Relaxed structures: CuAu(101) on HfO2(100) (polar orthorhombic hafnia structure)

The metal film is strained to fit the substrate, and the learned potential PET-MAD placed it. DFT then relaxed the substrate's upper half and the film's two nearest planes, with the rest of the film rigid.

The interface (16 Au, 16 Cu, 16 Hf and 32 O atoms), relaxed in r2SCAN+rVV10:
80
Lattice="0 5.0449 0 -10.0359 0 0 0 0 29.8076" pbc="T T F"
O -10.007 1.264 5.5
O -4.989 1.264 5.5
O -7.564 3.974 5.725
O -2.546 3.974 5.725
Hf -8.83 2.541 6.446
Hf -3.812 2.541 6.446
Hf -6.225 0.1 6.627
Hf -1.207 0.1 6.627
O -7.291 1.667 7.285
O -2.273 1.667 7.285
O -9.915 3.818 7.59
O -4.897 3.818 7.59
O -9.905 1.307 8.073
O -4.887 1.307 8.073
O -7.247 4.288 8.456
O -2.229 4.288 8.456
Hf -6.222 2.564 9.026
Hf -1.204 2.564 9.026
Hf -8.882 0.035 9.335
Hf -3.864 0.035 9.335
O -7.889 1.829 9.875
O -2.871 1.829 9.875
O -5.222 3.781 10.414
O -0.204 3.781 10.414
O -5.222 1.259 10.576
O -0.204 1.259 10.576
O -7.885 4.341 11.094
O -2.859 4.323 11.104
Hf -8.876 2.549 11.649
Hf -3.87 2.547 11.646
Hf -6.231 0.043 11.967
Hf -1.188 0.012 11.96
O -7.195 1.817 12.482
O -2.223 1.757 12.52
O -9.946 3.753 12.913
O -4.872 3.837 12.934
O -9.905 1.19 13.4
O -4.874 1.305 13.376
O -7.333 4.227 13.691
O -2.233 4.231 13.76
Hf -6.233 2.643 14.297
Hf -1.208 2.564 14.292
Hf -3.821 0.035 14.568
Hf -8.855 5.027 14.675
O -7.548 1.47 15.131
O -2.654 1.551 15.232
O -9.814 3.386 15.416
O -5.176 3.954 15.484
Cu -2.408 1.387 17.252
Cu -5.123 4.829 17.34
Cu -9.98 2.869 17.373
Au -10.003 0.352 17.476
Au -7.455 1.457 17.596
Au -2.466 3.915 17.596
Cu -7.644 4.014 17.645
Au -4.847 2.295 17.697
Au -1.169 1.867 19.629
Au -3.616 0.543 19.665
Au -6.086 4.266 19.743
Cu -8.648 0.496 19.789
Au -8.679 3.012 19.774
Cu -1.087 4.395 19.818
Cu -6.207 1.761 19.851
Cu -3.625 3.087 19.864
Au -7.151 0.674 22.001
Cu -2.133 0.674 22
Cu -9.659 1.935 22
Au -4.642 1.935 22.001
Cu -7.151 3.196 22
Au -2.133 3.196 22.001
Au -9.659 4.457 22.001
Cu -4.641 4.457 22
Cu -5.629 0.901 24.217
Au -0.611 0.901 24.217
Au -8.138 2.162 24.217
Cu -3.12 2.162 24.217
Au -5.629 3.423 24.217
Cu -0.611 3.423 24.217
Cu -8.138 4.685 24.217
Au -3.12 4.685 24.217

The strained film alone (16 Au and 16 Cu atoms), relaxed in r2SCAN+rVV10:
32
Lattice="0 5.0449 0 -10.0359 0 0 0 0 29.8076" pbc="T T F"
Au -10.015 0.164 17.494
Cu -5.103 0.159 17.547
Au -7.491 1.387 17.493
Cu -2.53 1.436 17.538
Au -4.982 2.67 17.504
Au -2.487 3.943 17.493
Cu -0.044 2.698 17.557
Cu -7.574 3.927 17.582
Cu -8.57 0.36 19.731
Au -3.585 0.399 19.746
Cu -6.072 1.627 19.739
Cu -3.553 2.925 19.749
Cu -1.055 4.18 19.741
Au -1.073 1.653 19.765
Au -8.593 2.879 19.787
Au -6.075 4.145 19.787
Au -7.151 0.674 22.001
Cu -2.133 0.674 22
Cu -9.659 1.935 22
Au -4.642 1.935 22.001
Cu -7.151 3.196 22
Au -2.133 3.196 22.001
Au -9.659 4.457 22.001
Cu -4.641 4.457 22
Cu -5.629 0.901 24.217
Au -0.611 0.901 24.217
Au -8.138 2.162 24.217
Cu -3.12 2.162 24.217
Au -5.629 3.423 24.217
Cu -0.611 3.423 24.217
Cu -8.138 4.685 24.217
Au -3.12 4.685 24.217

The substrate's slab alone (16 Hf and 32 O atoms), relaxed in r2SCAN+rVV10:
48
Lattice="0 5.0449 0 -10.0359 0 0 0 0 29.8076" pbc="T T F"
O -10.007 1.264 5.5
O -4.989 1.264 5.5
O -7.564 3.974 5.725
O -2.546 3.974 5.725
Hf -8.83 2.541 6.446
Hf -3.812 2.541 6.446
Hf -6.225 0.1 6.627
Hf -1.207 0.1 6.627
O -7.291 1.667 7.285
O -2.273 1.667 7.285
O -9.915 3.818 7.59
O -4.897 3.818 7.59
O -9.905 1.307 8.073
O -4.887 1.307 8.073
O -7.247 4.288 8.456
O -2.229 4.288 8.456
Hf -6.222 2.564 9.026
Hf -1.204 2.564 9.026
Hf -8.882 0.035 9.335
Hf -3.864 0.035 9.335
O -7.889 1.829 9.875
O -2.871 1.829 9.875
O -5.222 3.781 10.414
O -0.204 3.781 10.414
O -5.222 1.259 10.576
O -0.204 1.259 10.576
O -7.873 4.322 11.085
O -2.855 4.322 11.085
Hf -8.88 2.553 11.652
Hf -3.862 2.553 11.652
Hf -6.224 0.032 11.956
Hf -1.206 0.032 11.956
O -7.253 1.749 12.531
O -2.235 1.749 12.531
O -9.903 3.827 12.91
O -4.885 3.827 12.91
O -9.917 1.291 13.398
O -4.899 1.291 13.398
O -7.295 4.177 13.69
O -2.277 4.177 13.69
Hf -6.226 2.615 14.357
Hf -1.208 2.615 14.357
Hf -8.83 0.012 14.536
Hf -3.812 0.012 14.536
O -7.561 1.442 15.259
O -2.543 1.442 15.259
O -10.008 3.782 15.482
O -4.991 3.782 15.482

The strained film alone (16 Au and 16 Cu atoms), relaxed in r2SCAN+rVV10:
32
Lattice="0 5.0449 0 -10.0359 0 0 0 0 29.8076" pbc="T T F"
Au -7.141 0.672 17.556
Cu -2.187 0.687 17.64
Cu -9.714 1.948 17.64
Au -4.632 1.933 17.556
Cu -7.205 3.209 17.64
Au -2.123 3.194 17.556
Au -9.65 4.456 17.556
Cu -4.696 4.471 17.64
Cu -5.7 0.905 19.799
Cu -3.191 2.166 19.799
Cu -0.682 3.428 19.799
Cu -8.209 4.689 19.799
Au -0.7 0.903 19.855
Au -8.226 2.164 19.855
Au -5.718 3.425 19.855
Au -3.208 4.687 19.855
Au -6.812 0.003 22.069
Cu -1.794 0.003 22.069
Cu -9.321 1.264 22.069
Au -4.303 1.264 22.069
Cu -6.812 2.525 22.069
Au -1.794 2.525 22.069
Au -9.321 3.787 22.069
Cu -4.303 3.787 22.069
Cu -5.29 0.23 24.285
Au -0.272 0.23 24.285
Au -7.799 1.492 24.285
Cu -2.781 1.492 24.285
Au -5.29 2.753 24.285
Cu -0.272 2.753 24.285
Cu -7.799 4.014 24.285
Au -2.781 4.014 24.285
